Relaxed structures from a DFT study of gaseous Ru(MeCp)(NH2); name: amido(methylcyclopentadienyl)ruthenium

They can include metastable forms and fragments. An ion may have rearranged or come apart. Learned potentials proposed many of the starting structures.

The neutral form of Ru(MeCp)(NH2) (6 C, 9 H, 1 N and 1 Ru atoms, singlet), relaxed in ωB97X-D3(BJ):
17
pbc="F F F"
Ru 0.013 1.133 0.517
C -0.09 -0.867 1.135
C 0.069 -0.767 -0.298
C -0.861 -1.306 -1.343
C 1.34 -0.116 -0.527
C 1.946 0.156 0.741
C 1.068 -0.304 1.762
H -0.942 -1.313 1.65
H -0.606 -2.349 -1.597
H -1.9 -1.286 -0.984
H -0.802 -0.705 -2.262
H 1.771 0.112 -1.503
H 2.898 0.664 0.897
H 1.232 -0.212 2.835
N -1.43 2.14 -0.219
H -2.15 1.917 -0.892
H -1.556 3.102 0.088

The cation of Ru(MeCp)(NH2) (6 C, 9 H, 1 N and 1 Ru atoms, charge +1, doublet), relaxed in ωB97X-D3(BJ):
17
pbc="F F F"
Ru 0.033 1.229 0.581
C -0.089 -0.806 1.163
C 0.042 -0.683 -0.272
C -0.922 -1.17 -1.307
C 1.324 -0.056 -0.506
C 1.994 0.094 0.76
C 1.138 -0.362 1.771
H -0.943 -1.235 1.689
H -0.677 -2.212 -1.566
H -1.954 -1.152 -0.929
H -0.856 -0.57 -2.226
H 1.743 0.191 -1.482
H 2.973 0.552 0.91
H 1.335 -0.318 2.844
N -1.412 1.991 -0.301
H -2.006 1.56 -1.001
H -1.72 2.948 -0.128

The anion of Ru(MeCp)(NH2) (6 C, 9 H, 1 N and 1 Ru atoms, charge -1, doublet), relaxed in ωB97X-D3(BJ):
17
pbc="F F F"
Ru 0.431 0.813 0.766
C -1.372 0.641 -0.416
C -0.428 -0.402 -0.752
C 0.149 -0.636 -2.12
C -0.27 -1.263 0.389
C -0.984 -0.647 1.468
C -1.71 0.494 0.965
H -1.753 1.397 -1.104
H -0.518 -1.259 -2.746
H 0.308 0.323 -2.637
H 1.125 -1.142 -2.048
H 0.332 -2.173 0.435
H -1.035 -1.018 2.494
H -2.394 1.121 1.537
N 2.328 1.16 1.185
H 2.701 2.092 1.321
H 3.091 0.5 1.262
